Relaxed point defects in SrB4S7 (Pmn21)

Each is one defect in a periodic cell, named by the atoms that it adds and removes. Nearby atoms may have rearranged, and its site needn't be the most stable one. Unless it was free, the lattice is the bulk crystal's, which may come from another functional.

B in place of one S atom (B33S55Sr8, charge -3), loosely relaxed in r2SCAN:
96
Lattice="0 -11.0224 0 0 -5.5112 10.643 -13.2273 0 0" pbc="T T T"
S -6.598 -10.027 0.135
Sr -13.151 -9.893 0.051
Sr -13.1 -4.564 0.136
S -6.62 -4.495 0.14
S -11.563 -1.535 0.246
S -9.747 -10.157 0.262
S -3.445 -10.157 0.25
S -11.478 -7.119 0.298
S -1.694 -7.079 0.266
S -9.739 -4.682 0.263
S -3.472 -4.65 0.253
S -1.664 -1.574 0.254
B -1.67 -7.285 2.185
B -11.286 -7.222 2.239
B -11.614 -1.788 2.151
B -1.642 -1.812 2.162
B -3.291 -10.058 2.271
B -9.951 -10.044 2.306
B -3.321 -4.555 2.271
B -9.916 -4.74 2.388
S -11.548 -3.625 2.6
Sr -6.663 -12.099 2.669
S -11.53 -9.132 2.653
S -1.685 -9.147 2.66
Sr -7.175 -6.492 2.741
S -1.683 -3.662 2.657
S -0.024 -11.995 2.774
S -0.011 -6.548 2.758
S -10.069 -11.884 2.927
S -3.177 -11.903 2.911
S -8.267 -9.45 2.931
S -4.958 -9.458 2.908
S -3.24 -6.392 2.909
S -4.994 -3.949 2.914
S -8.329 -3.781 2.948
B -10.173 -6.263 3.03
B -9.911 -6.499 4.69
B -8.22 -9.209 4.846
B -4.989 -9.223 4.815
B -8.274 -3.697 4.841
B -5.006 -3.727 4.819
B -9.896 -11.994 4.931
B -3.326 -11.998 4.919
B -3.353 -6.489 4.905
Sr -12.982 -4.584 5.104
Sr -13.152 -9.881 5.241
S -4.951 -12.897 5.325
S -4.97 -7.386 5.321
S -8.283 -12.878 5.378
S -6.598 -10.055 5.447
S -8.287 -7.418 5.402
S -6.633 -4.504 5.482
S -11.571 -12.6 5.576
S -1.652 -12.587 5.568
S -9.77 -10.165 5.576
S -3.45 -10.159 5.563
S -11.531 -7.147 5.574
S -1.668 -7.07 5.563
S -9.779 -4.679 5.585
S -3.467 -4.652 5.561
B -11.599 -12.85 7.48
B -1.615 -12.847 7.469
B -11.597 -7.351 7.459
B -1.619 -7.328 7.466
B -9.949 -10.075 7.574
B -3.27 -10.059 7.571
B -3.274 -4.552 7.568
B -9.923 -4.549 7.556
Sr -6.664 -6.603 7.933
S -11.556 -14.692 7.975
S -1.65 -14.693 7.954
Sr -6.623 -12.104 7.984
S -11.562 -9.192 8.008
S -1.648 -9.177 7.972
S -13.224 -12.063 8.139
S -13.222 -6.553 8.119
S -8.265 -14.974 8.24
S -4.946 -14.984 8.233
S -10.061 -11.908 8.223
S -3.151 -11.897 8.225
S -8.272 -9.477 8.223
S -4.947 -9.468 8.231
S -10.062 -6.391 8.233
S -3.155 -6.39 8.227
B -8.223 -14.733 10.143
B -4.977 -14.73 10.143
B -8.265 -9.241 10.125
B -4.994 -9.223 10.141
B -9.872 -11.996 10.226
B -3.35 -12.002 10.236
B -9.892 -6.468 10.228
B -3.325 -6.482 10.235
S -8.233 -12.891 10.606
S -4.97 -12.889 10.638
S -8.277 -7.386 10.62
S -4.955 -7.373 10.625

B in place of one S atom (B33S55Sr8, charge +2, atomic moments summing to 0.7 μB), loosely relaxed in r2SCAN:
96
Lattice="0 -11.0224 0 0 -5.5112 10.643 -13.2273 0 0" pbc="T T T"
Sr -0.01 -9.89 0.039
S -8.234 -1.836 0.048
S -6.609 -4.47 0.139
S -3.422 -10.136 0.243
S -6.585 -9.964 0.171
S -9.8 -4.589 0.15
S -3.443 -4.624 0.237
S -1.629 -1.547 0.235
S -9.758 -10.116 0.314
S -11.441 -6.984 0.285
S -1.619 -7.042 0.253
S -11.545 -1.526 0.282
B -11.174 -6.328 1.977
B -1.653 -7.319 2.129
B -10.241 -4.765 2.113
B -1.622 -1.807 2.139
B -3.305 -4.524 2.237
B -11.616 -1.792 2.17
B -9.937 -10.077 2.322
B -3.267 -10.043 2.25
Sr -6.539 -12.068 2.644
Sr -6.491 -6.613 2.568
S -1.677 -3.654 2.638
S -11.681 -3.649 2.614
S -11.625 -9.292 2.733
S -1.637 -9.143 2.656
S -0.01 -12.034 2.815
S -13.196 -6.485 2.825
S -10.04 -11.941 2.905
S -3.15 -11.885 2.898
S -8.298 -9.393 2.933
S -4.923 -9.431 2.912
S -3.147 -6.366 2.906
S -8.529 -4.472 2.94
S -4.972 -3.934 2.896
B -11.617 -7.491 3.215
B -8.216 -9.265 4.832
B -4.952 -9.228 4.821
B -8.288 -3.828 4.77
B -4.992 -3.718 4.801
B -9.872 -12.051 4.884
B -3.329 -12.014 4.913
B -3.306 -6.479 4.913
S -11.414 -7.089 5.067
S -8.25 -12.986 5.19
S -4.952 -12.9 5.311
Sr -0.07 -10.079 5.327
S -8.171 -7.393 5.343
S -4.913 -7.389 5.327
B -9.713 -6.527 5.3
Sr -13.22 -4.368 5.27
S -6.586 -10.055 5.448
S -6.624 -4.551 5.404
S -11.529 -12.646 5.572
S -1.669 -12.641 5.572
S -9.744 -10.188 5.562
S -3.426 -10.175 5.569
S -1.621 -7.077 5.564
S -3.447 -4.643 5.56
S -9.78 -4.685 5.707
B -11.57 -12.814 7.481
B -1.607 -12.839 7.479
B -9.88 -10.042 7.546
B -1.638 -7.332 7.461
B -3.271 -10.054 7.574
B -3.27 -4.53 7.566
B -9.974 -4.518 7.68
Sr -6.585 -12.096 7.949
S -11.595 -9.191 7.899
S -1.64 -14.68 7.98
S -1.641 -9.156 7.968
B -11.675 -7.392 8.019
Sr -6.505 -6.55 8.019
S -13.203 -6.464 8.037
S -11.568 -14.63 8.071
S -13.204 -12.01 8.105
S -4.934 -14.945 8.228
S -10.003 -11.875 8.172
S -3.133 -11.887 8.23
S -8.262 -9.38 8.216
S -4.936 -9.449 8.224
S -3.148 -6.371 8.22
S -8.282 -15.012 8.289
S -10.087 -6.402 8.32
B -4.958 -14.707 10.137
B -9.834 -11.906 10.134
B -8.23 -9.172 10.146
B -4.979 -9.202 10.129
B -8.219 -14.687 10.181
B -3.301 -11.966 10.225
B -3.305 -6.464 10.227
B -9.848 -6.451 10.336
S -4.911 -12.864 10.624
S -8.24 -12.83 10.624
Sr -0.056 -9.875 10.585
S -4.921 -7.357 10.637

B in place of one S atom (B33S55Sr8, charge +4, atomic moments summing to 0.6 μB), loosely relaxed in r2SCAN:
96
Lattice="0 -11.0224 0 0 -5.5112 10.643 -13.2273 0 0" pbc="T T T"
S -8.217 -1.809 0.033
S -8.256 -7.323 0.053
S -11.542 -6.919 0.117
S -6.588 -4.476 0.106
S -3.433 -10.161 0.245
S -6.587 -9.964 0.175
S -3.415 -4.636 0.243
S -9.728 -4.522 0.159
S -1.637 -1.574 0.244
S -9.757 -10.114 0.293
S -1.645 -7.097 0.283
S -11.555 -1.503 0.285
B -11.747 -7.378 1.811
B -9.845 -4.175 2.043
B -1.763 -7.445 2.146
B -1.616 -1.832 2.147
B -3.298 -10.115 2.245
B -3.258 -4.548 2.242
B -11.617 -1.785 2.16
B -9.861 -10.098 2.257
Sr -6.512 -12.06 2.647
S -11.615 -9.22 2.572
Sr -6.405 -6.619 2.555
S -11.506 -3.696 2.61
S -1.607 -3.691 2.642
S -1.669 -9.238 2.666
S -13.226 -6.669 2.738
S -13.224 -12.071 2.85
S -10.055 -11.908 2.925
S -3.167 -11.943 2.902
S -8.286 -9.376 2.921
S -4.926 -9.447 2.913
S -3.161 -6.394 2.924
S -8.319 -4.237 2.935
S -4.916 -3.93 2.898
B -11.747 -7.565 3.502
B -8.214 -9.255 4.825
B -4.958 -9.231 4.821
B -8.224 -3.724 4.845
B -4.967 -3.713 4.806
B -9.873 -12.003 4.917
B -3.347 -12.026 4.913
B -3.311 -6.489 4.925
S -11.416 -7.026 5.181
S -8.236 -12.902 5.251
S -4.963 -12.903 5.321
S -8.154 -7.358 5.272
S -4.914 -7.396 5.339
B -9.669 -6.473 5.298
Sr -0.025 -4.291 5.345
Sr -0.183 -10.108 5.423
S -6.594 -10.047 5.448
S -6.603 -4.527 5.425
S -1.688 -12.653 5.575
S -11.529 -12.601 5.594
S -3.437 -10.187 5.569
S -9.768 -10.137 5.556
S -1.61 -7.071 5.556
S -3.436 -4.649 5.565
S -9.754 -4.635 5.67
B -11.569 -12.787 7.499
B -1.626 -12.836 7.48
B -1.645 -7.325 7.457
B -3.28 -10.055 7.573
B -9.881 -10.002 7.562
B -3.285 -4.539 7.567
B -9.973 -4.488 7.678
S -11.6 -9.173 7.92
S -1.659 -14.676 7.973
S -11.572 -14.616 8.045
Sr -6.564 -12.066 7.967
S -1.652 -9.148 7.966
B -11.687 -7.375 8.039
S -13.219 -6.453 8.048
Sr -6.483 -6.535 8.017
S -13.226 -11.993 8.1
S -4.939 -14.939 8.228
S -3.14 -11.887 8.234
S -9.995 -11.837 8.213
S -4.931 -9.436 8.222
S -8.247 -9.331 8.178
S -3.155 -6.377 8.221
S -8.285 -14.982 8.292
S -10.091 -6.383 8.308
B -4.96 -14.714 10.134
B -4.952 -9.205 10.126
B -8.168 -9.142 10.095
B -8.211 -14.683 10.187
B -3.303 -11.975 10.226
B -9.804 -11.912 10.202
B -3.313 -6.482 10.227
B -9.846 -6.454 10.318
Sr -0.155 -15.457 10.538
Sr -0.112 -9.853 10.549
S -4.912 -12.873 10.624
S -4.921 -7.37 10.64

B in place of one S atom (B33S55Sr8, charge -2, atomic moments summing to 0.4 μB), loosely relaxed in r2SCAN:
96
Lattice="0 -11.0224 0 0 -5.5112 10.643 -13.2273 0 0" pbc="T T T"
Sr -13.157 -9.925 0.019
S -4.962 -7.371 0
S -6.604 -10.02 0.136
Sr -13.115 -4.525 0.084
S -6.617 -4.499 0.136
S -9.759 -10.161 0.249
S -3.448 -10.153 0.246
S -11.555 -1.566 0.248
S -11.511 -7.122 0.276
S -1.674 -7.079 0.259
S -9.757 -4.677 0.276
S -3.456 -4.645 0.251
S -1.66 -1.569 0.25
B -1.622 -7.297 2.171
B -11.413 -7.226 2.228
B -11.596 -1.811 2.157
B -1.63 -1.811 2.156
B -3.288 -10.053 2.261
B -9.959 -10.049 2.283
B -9.936 -4.703 2.341
B -3.292 -4.545 2.264
Sr -6.665 -12.107 2.644
S -1.668 -9.155 2.648
S -11.549 -9.147 2.645
S -11.552 -3.647 2.634
Sr -6.908 -6.498 2.707
S -1.661 -3.659 2.654
S -0.006 -12.02 2.78
S -13.203 -6.52 2.769
S -10.062 -11.892 2.916
S -3.163 -11.894 2.908
S -4.959 -9.456 2.906
S -8.279 -9.444 2.909
S -3.178 -6.382 2.908
S -4.97 -3.955 2.912
S -8.298 -3.861 2.927
B -10.261 -6.241 3.026
B -9.934 -6.486 4.71
B -8.235 -9.195 4.815
B -4.992 -9.216 4.811
B -8.267 -3.709 4.821
B -4.992 -3.717 4.82
B -9.889 -11.988 4.92
B -3.324 -11.988 4.914
B -3.335 -6.476 4.908
Sr -13.08 -4.522 5.206
S -8.276 -12.883 5.342
S -4.951 -12.886 5.309
Sr -13.158 -9.906 5.268
S -8.296 -7.378 5.316
S -4.963 -7.369 5.296
S -6.613 -10.019 5.452
S -6.62 -4.495 5.472
S -11.56 -12.595 5.569
S -1.654 -12.583 5.569
S -9.77 -10.155 5.571
S -3.455 -10.15 5.565
S -11.547 -7.128 5.574
S -1.664 -7.073 5.571
S -9.779 -4.667 5.576
S -3.45 -4.64 5.563
B -11.595 -12.842 7.473
B -1.614 -12.837 7.471
B -11.594 -7.339 7.461
B -1.616 -7.324 7.476
B -9.927 -4.546 7.55
B -9.951 -10.064 7.575
B -3.27 -10.053 7.574
B -3.272 -4.546 7.572
Sr -6.659 -6.597 7.921
S -11.558 -14.685 7.969
S -1.647 -14.685 7.956
Sr -6.627 -12.1 7.974
S -11.567 -9.182 8.003
S -1.646 -9.172 7.977
S -13.219 -12.049 8.127
S -13.219 -6.54 8.123
S -8.268 -14.97 8.237
S -4.943 -14.974 8.234
S -10.064 -11.9 8.226
S -3.151 -11.893 8.228
S -8.278 -9.468 8.228
S -4.947 -9.46 8.229
S -10.06 -6.389 8.225
S -3.154 -6.385 8.228
B -8.232 -14.73 10.142
B -4.981 -14.725 10.143
B -8.265 -9.239 10.135
B -4.987 -9.223 10.139
B -9.888 -11.994 10.236
B -3.338 -11.995 10.238
B -9.892 -6.477 10.225
B -3.325 -6.479 10.235
S -8.255 -12.888 10.629
S -8.275 -7.387 10.621
S -4.954 -7.374 10.623
